Relaxed structures: P-3m1 AgScSe2(10-10) on P63/mmc MoSe2(0001)

3 cells of AgScSe2(10-10) on 8 of MoSe2(0001), with [0001] along [11-20]; the film is strained by +0.4% and −1.6% in the plane and +0.7% along its normal. The learned potential PET-MAD placed the film on the substrate, for up to three pairs of terminations. DFT then relaxed up to 6 Å on each side of the interface, with the rest of the substrate held and the rest of the film rigid, and the same atoms of each slab alone.

The interface (21 Ag, 32 Mo, 21 Sc and 106 Se atoms), relaxed in r2SCAN+rVV10:
180
Lattice="6.6199 0 0 0 11.466 0 0 0 64" pbc="T T F"
Se 1.66 0.955 7.638
Se 4.97 0.955 7.638
Se 0.005 3.822 7.638
Se 3.315 3.822 7.638
Se 1.66 6.688 7.638
Se 4.97 6.688 7.638
Se 0.005 9.555 7.638
Se 3.315 9.555 7.638
Mo 0.003 1.91 9.293
Mo 3.313 1.91 9.293
Mo 1.658 4.777 9.293
Mo 4.968 4.777 9.293
Mo 0.003 7.643 9.293
Mo 3.313 7.643 9.293
Mo 1.658 10.51 9.293
Mo 4.968 10.51 9.293
Se 1.657 0.954 10.942
Se 4.967 0.954 10.942
Se 0.002 3.82 10.942
Se 3.312 3.82 10.942
Se 1.657 6.687 10.942
Se 4.967 6.687 10.942
Se 0.002 9.553 10.942
Se 3.312 9.553 10.942
Se 0 1.911 14.227
Se 3.31 1.911 14.227
Se 1.655 4.777 14.227
Se 4.965 4.777 14.227
Se 0 7.644 14.227
Se 3.31 7.644 14.227
Se 1.655 10.51 14.227
Se 4.965 10.51 14.227
Mo 1.655 0.956 15.886
Mo 4.965 0.956 15.886
Mo 0 3.822 15.886
Mo 3.31 3.822 15.886
Mo 1.655 6.688 15.886
Mo 4.965 6.688 15.886
Mo 0 9.555 15.886
Mo 3.31 9.555 15.886
Se 0 1.911 17.545
Se 3.31 1.911 17.545
Se 1.655 4.777 17.545
Se 4.965 4.777 17.545
Se 0 7.644 17.545
Se 3.31 7.644 17.545
Se 1.655 10.51 17.545
Se 4.965 10.51 17.545
Se 1.655 0.956 20.79
Se 4.965 0.956 20.79
Se 0 3.822 20.79
Se 3.31 3.822 20.79
Se 1.655 6.688 20.79
Se 4.965 6.688 20.79
Se 0 9.555 20.79
Se 3.31 9.555 20.79
Mo 0 1.911 22.449
Mo 3.31 1.911 22.449
Mo 1.655 4.777 22.449
Mo 4.965 4.777 22.449
Mo 0 7.644 22.449
Mo 3.31 7.644 22.449
Mo 1.655 10.51 22.449
Mo 4.965 10.51 22.449
Se 1.655 0.956 24.108
Se 4.965 0.956 24.108
Se 0 3.822 24.108
Se 3.31 3.822 24.108
Se 1.655 6.688 24.108
Se 4.965 6.688 24.108
Se 0 9.555 24.108
Se 3.31 9.555 24.108
Se 1.649 4.773 27.342
Se 4.966 4.774 27.341
Se 3.305 1.897 27.368
Se 6.615 1.886 27.37
Se 3.305 7.651 27.358
Se 6.615 7.657 27.36
Se 1.652 10.504 27.39
Se 4.959 10.505 27.388
Mo 1.652 0.952 29.039
Mo 4.958 0.952 29.038
Mo 3.308 3.829 29.001
Mo 6.617 3.81 29
Mo 1.646 6.682 29.003
Mo 4.964 6.683 29.005
Mo 3.306 9.548 29.044
Mo 6.615 9.549 29.042
Se 3.304 1.939 30.666
Se 6.615 1.919 30.695
Se 1.644 4.771 30.657
Se 4.975 4.772 30.65
Se 3.302 7.611 30.655
Se 6.615 7.624 30.685
Se 1.65 10.505 30.707
Se 4.962 10.507 30.703
Se 3.639 0.892 33.9
Se 3.572 4.724 33.852
Se 3.646 8.556 33.907
Ag 5.318 2.841 34.947
Ag 5.32 6.604 34.949
Sc 2.256 2.803 35.033
Sc 2.257 6.646 35.038
Sc 2.261 10.457 35.034
Ag 5.334 10.46 35.008
Se 0.494 0.906 35.934
Se 0.489 4.724 35.927
Se 0.496 8.542 35.934
Se 3.514 2.814 37.313
Se 3.515 6.631 37.316
Se 3.509 10.456 37.327
Ag 5.331 0.897 38.183
Ag 5.339 4.715 38.172
Ag 5.331 8.536 38.185
Sc 1.906 0.902 38.336
Sc 1.906 4.723 38.337
Sc 1.906 8.545 38.336
Se 0.344 2.807 39.444
Se 0.344 6.629 39.444
Se 0.344 10.451 39.444
Se 3.416 0.927 40.557
Se 3.416 4.749 40.557
Se 3.416 8.571 40.557
Sc 1.879 2.825 41.694
Ag 5.19 2.825 41.693
Sc 1.879 6.647 41.694
Ag 5.19 6.647 41.693
Sc 1.879 10.469 41.694
Ag 5.19 10.469 41.693
Se 0.344 0.896 42.831
Se 0.344 4.718 42.831
Se 0.344 8.54 42.831
Se 3.416 2.838 43.944
Se 3.416 6.66 43.944
Se 3.416 10.482 43.944
Sc 1.879 0.914 45.081
Ag 5.19 0.914 45.081
Sc 1.879 4.736 45.081
Ag 5.19 4.736 45.081
Sc 1.879 8.558 45.081
Ag 5.19 8.558 45.081
Se 0.344 2.807 46.219
Se 0.344 6.629 46.219
Se 0.344 10.451 46.219
Se 3.416 0.927 47.331
Se 3.416 4.749 47.331
Se 3.416 8.571 47.331
Sc 1.879 2.825 48.469
Ag 5.19 2.825 48.468
Sc 1.879 6.647 48.469
Ag 5.19 6.647 48.468
Sc 1.879 10.469 48.469
Ag 5.19 10.469 48.468
Se 0.344 0.896 49.606
Se 0.344 4.718 49.606
Se 0.344 8.54 49.606
Se 3.416 2.838 50.719
Se 3.416 6.66 50.719
Se 3.416 10.482 50.719
Sc 1.874 0.925 51.848
Sc 1.874 4.747 51.848
Sc 1.874 8.569 51.848
Ag 5.087 0.927 51.884
Ag 5.087 4.749 51.884
Ag 5.087 8.571 51.884
Se 0.266 2.834 52.861
Se 0.266 6.657 52.861
Se 0.266 10.479 52.861
Se 3.273 0.921 54.235
Se 3.273 4.743 54.235
Se 3.273 8.565 54.235
Ag 5.129 2.835 55.112
Ag 5.129 6.657 55.112
Ag 5.129 10.479 55.112
Sc 1.513 2.836 55.161
Sc 1.513 6.657 55.161
Sc 1.513 10.48 55.161
Se 0.179 0.921 56.369
Se 0.179 4.744 56.369
Se 0.179 8.566 56.369

The strained slab of P-3m1 AgScSe2(10-10) alone (21 Ag, 21 Sc and 42 Se atoms), relaxed in r2SCAN+rVV10:
84
Lattice="6.6199 0 0 0 11.466 0 0 0 35.84" pbc="T T F"
Se 3.602 0.902 6.676
Se 3.6 4.724 6.675
Se 3.6 8.546 6.675
Ag 5.298 2.817 7.844
Ag 5.298 6.636 7.842
Ag 5.298 10.459 7.843
Sc 2.269 2.813 7.869
Sc 2.268 6.635 7.869
Sc 2.268 10.457 7.869
Se 0.502 0.902 8.776
Se 0.502 4.724 8.776
Se 0.502 8.546 8.775
Se 3.527 2.811 10.153
Se 3.527 6.633 10.152
Se 3.527 10.455 10.152
Ag 5.341 0.893 11.04
Ag 5.34 4.716 11.043
Ag 5.342 8.538 11.04
Sc 1.92 0.9 11.174
Sc 1.919 4.722 11.174
Sc 1.92 8.544 11.174
Se 0.367 2.806 12.285
Se 0.367 6.628 12.285
Se 0.367 10.45 12.285
Se 3.439 0.926 13.397
Se 3.439 4.748 13.397
Se 3.439 8.57 13.397
Sc 1.902 2.824 14.534
Ag 5.212 2.824 14.534
Sc 1.902 6.646 14.534
Ag 5.212 6.646 14.534
Sc 1.902 10.468 14.534
Ag 5.212 10.468 14.534
Se 0.367 0.895 15.672
Se 0.367 4.717 15.672
Se 0.367 8.539 15.672
Se 3.439 2.837 16.784
Se 3.439 6.659 16.784
Se 3.439 10.481 16.784
Sc 1.902 0.913 17.922
Ag 5.212 0.913 17.921
Sc 1.902 4.735 17.922
Ag 5.212 4.735 17.921
Sc 1.902 8.557 17.922
Ag 5.212 8.557 17.921
Se 0.367 2.806 19.059
Se 0.367 6.628 19.059
Se 0.367 10.45 19.059
Se 3.439 0.926 20.172
Se 3.439 4.748 20.172
Se 3.439 8.57 20.172
Sc 1.902 2.824 21.309
Ag 5.212 2.824 21.309
Sc 1.902 6.646 21.309
Ag 5.212 6.646 21.309
Sc 1.902 10.468 21.309
Ag 5.212 10.468 21.309
Se 0.367 0.895 22.447
Se 0.367 4.717 22.447
Se 0.367 8.539 22.447
Se 3.439 2.837 23.559
Se 3.439 6.659 23.559
Se 3.439 10.481 23.559
Sc 1.896 0.924 24.688
Ag 5.109 0.926 24.724
Sc 1.896 4.746 24.688
Ag 5.109 4.748 24.724
Sc 1.896 8.568 24.688
Ag 5.109 8.57 24.724
Se 0.288 2.834 25.702
Se 0.288 6.656 25.702
Se 0.288 10.478 25.702
Se 3.296 0.92 27.076
Se 3.296 4.742 27.076
Se 3.296 8.565 27.076
Sc 1.535 2.835 28.001
Ag 5.151 2.834 27.953
Sc 1.535 6.657 28.001
Ag 5.151 6.656 27.953
Sc 1.535 10.479 28.001
Ag 5.151 10.478 27.953
Se 0.201 0.921 29.209
Se 0.201 4.743 29.209
Se 0.201 8.565 29.209
